Relaxed structures: R-3m NaTmS2(0001) on Fm-3m CaS(100)

6 cells of NaTmS2(0001) on 5 of CaS(100), with [11-20] along [011]; the film is strained by +3.2% and −0.7% in the plane and −0.8% along its normal. The learned potential PET-MAD placed the film on the substrate, for up to three pairs of terminations. DFT then relaxed up to 6 Å on each side of the interface, with the rest of the substrate held and the rest of the film rigid, and the same atoms of each slab alone.

The interface (35 Ca, 18 Na, 71 S and 18 Tm atoms), relaxed in r2SCAN+rVV10:
142
Lattice="4.0193 0 0 0 20.0965 0 0 0 51.84" pbc="T T F"
S 2.013 2.008 6.731
S 2.013 6.027 6.731
S 2.013 10.046 6.731
S 2.013 14.066 6.731
S 2.013 18.085 6.731
Ca 0.003 4.017 6.813
Ca 0.003 8.036 6.813
Ca 0.003 12.055 6.813
Ca 0.003 16.074 6.813
Ca 0.003 20.094 6.813
S 0.001 -0.001 9.606
Ca 2.012 2.009 9.571
S 0.001 4.019 9.606
Ca 2.012 6.028 9.571
S 0.001 8.038 9.606
Ca 2.012 10.048 9.571
S 0.001 12.057 9.606
Ca 2.012 14.067 9.571
S 0.001 16.076 9.606
Ca 2.012 18.086 9.571
Ca 0 0 12.429
S 2.01 2.01 12.429
Ca 0 4.019 12.429
S 2.01 6.029 12.429
Ca 0 8.039 12.429
S 2.01 10.048 12.429
Ca 0 12.058 12.429
S 2.01 14.068 12.429
Ca 0 16.077 12.429
S 2.01 18.087 12.429
S 0 0 15.271
Ca 2.01 2.01 15.271
S 0 4.019 15.271
Ca 2.01 6.029 15.271
S 0 8.039 15.271
Ca 2.01 10.048 15.271
S 0 12.058 15.271
Ca 2.01 14.068 15.271
S 0 16.077 15.271
Ca 2.01 18.087 15.271
Ca 0 0 18.113
S 2.01 2.01 18.113
Ca 0 4.019 18.113
S 2.01 6.029 18.113
Ca 0 8.039 18.113
S 2.01 10.048 18.113
Ca 0 12.058 18.113
S 2.01 14.068 18.113
Ca 0 16.077 18.113
S 2.01 18.087 18.113
S 4.017 4.011 20.921
Ca 2.008 6.047 20.932
S 4.017 8.047 20.944
Ca 2.007 14.038 20.949
S 4.017 16.077 20.889
Ca 2.008 1.993 20.965
Ca 2.008 10.059 20.96
S 4.017 12.062 20.993
Ca 2.008 18.101 20.96
S 4.017 20.09 21.017
Ca 4.015 16.028 23.586
Ca 4.016 4.096 23.667
S 2.006 6.03 23.734
S 2.006 2.028 23.802
Ca 4.015 7.985 23.764
S 2.006 10.05 23.761
S 2.006 14.115 23.794
S 2.006 18.015 23.819
Ca 4.016 12.119 23.902
Ca 4.016 20.06 23.927
Na 1.999 16.419 26.239
Na 1.997 9.61 26.335
Na 1.997 2.74 26.38
S 4.006 8.433 27.563
S 1.995 11.873 27.605
S 4.006 15.239 27.581
S 4.006 1.716 27.734
S 1.995 5.069 27.686
S 1.995 18.581 27.746
Tm 1.995 7.321 29.076
Tm 4.005 10.765 29.082
Tm 1.996 14.093 29.059
Tm 1.995 0.647 29.23
Tm 4.005 4.031 29.161
Tm 4.005 17.466 29.155
S 1.995 9.619 30.525
S 4.005 13.002 30.538
S 4.005 6.308 30.583
S 1.995 16.3 30.596
S 1.995 2.929 30.652
S 4.005 19.67 30.687
Na 4.004 1.823 32.382
Na 1.994 5.173 32.382
Na 4.004 8.522 32.382
Na 1.994 11.871 32.382
Na 4.004 15.221 32.382
Na 1.994 18.57 32.382
S 1.994 0.688 34.158
S 4.004 4.037 34.158
S 1.994 7.387 34.158
S 4.004 10.736 34.158
S 1.994 14.085 34.158
S 4.004 17.435 34.158
Tm 1.996 2.94 35.629
Tm 4.005 6.289 35.629
Tm 1.996 9.639 35.629
Tm 4.005 12.988 35.629
Tm 1.996 16.337 35.629
Tm 4.005 19.687 35.629
S 4.004 1.841 37.099
S 1.995 5.19 37.099
S 4.004 8.54 37.099
S 1.995 11.889 37.099
S 4.004 15.238 37.099
S 1.995 18.588 37.099
Na 1.994 0.707 38.876
Na 4.004 4.056 38.876
Na 1.994 7.405 38.876
Na 4.004 10.755 38.876
Na 1.994 14.104 38.876
Na 4.004 17.454 38.876
S 1.993 2.963 40.656
S 4.003 6.273 40.651
S 1.993 9.662 40.656
S 4.003 12.972 40.651
S 1.993 16.361 40.656
S 4.003 19.671 40.651
Tm 4.001 1.826 42.153
Tm 1.991 5.215 42.189
Tm 4.001 8.524 42.153
Tm 1.991 11.914 42.189
Tm 4.001 15.223 42.153
Tm 1.991 18.613 42.189
S 1.994 0.752 43.663
S 4.003 4.095 43.72
S 1.994 7.451 43.663
S 4.003 10.794 43.72
S 1.994 14.15 43.663
S 4.003 17.493 43.72
Na 1.993 2.984 45.078
Na 1.993 9.683 45.078
Na 1.993 16.382 45.078

The strained slab of R-3m NaTmS2(0001) alone (18 Na, 36 S and 18 Tm atoms), relaxed in r2SCAN+rVV10:
72
Lattice="4.0193 0 0 0 20.0965 0 0 0 32" pbc="T T F"
Na 1.989 2.894 6.636
Na 1.988 9.593 6.636
Na 1.989 16.292 6.636
S 3.999 1.782 7.992
S 1.989 5.13 8.042
S 3.998 8.481 7.992
S 1.989 11.829 8.042
S 3.999 15.18 7.992
S 1.989 18.527 8.043
Tm 1.989 0.656 9.48
Tm 3.998 4.055 9.505
Tm 1.988 7.355 9.479
Tm 3.998 10.754 9.505
Tm 1.989 14.053 9.48
Tm 3.999 17.453 9.505
S 1.989 2.915 10.962
S 3.998 6.3 10.965
S 1.989 9.614 10.962
S 3.998 12.999 10.965
S 1.989 16.312 10.963
S 3.999 19.698 10.965
Na 3.999 1.826 12.752
Na 1.989 5.176 12.752
Na 3.999 8.525 12.752
Na 1.989 11.875 12.752
Na 3.999 15.224 12.752
Na 1.989 18.573 12.752
S 1.989 0.691 14.528
S 3.998 4.041 14.528
S 1.989 7.39 14.528
S 3.998 10.739 14.528
S 1.989 14.089 14.528
S 3.998 17.438 14.528
Tm 1.99 2.943 15.999
Tm 4 6.293 15.999
Tm 1.99 9.642 15.999
Tm 4 12.991 15.999
Tm 1.99 16.341 15.999
Tm 4 19.69 15.999
S 3.999 1.844 17.469
S 1.989 5.194 17.469
S 3.999 8.543 17.469
S 1.989 11.892 17.469
S 3.999 15.242 17.469
S 1.989 18.591 17.469
Na 1.989 0.71 19.246
Na 3.999 4.059 19.246
Na 1.989 7.409 19.246
Na 3.999 10.758 19.246
Na 1.989 14.108 19.246
Na 3.999 17.457 19.246
S 1.988 2.967 21.026
S 3.997 6.277 21.021
S 1.988 9.665 21.026
S 3.997 12.976 21.021
S 1.988 16.364 21.026
S 3.997 19.674 21.021
Tm 3.995 1.829 22.523
Tm 3.995 8.528 22.523
Tm 3.995 15.227 22.523
Tm 1.986 5.219 22.559
Tm 1.986 11.918 22.559
Tm 1.986 18.616 22.559
S 1.989 0.755 24.033
S 1.989 7.454 24.033
S 1.989 14.153 24.033
S 3.998 4.099 24.09
S 3.998 10.797 24.09
S 3.998 17.496 24.09
Na 1.988 2.987 25.448
Na 1.988 9.686 25.448
Na 1.988 16.385 25.448
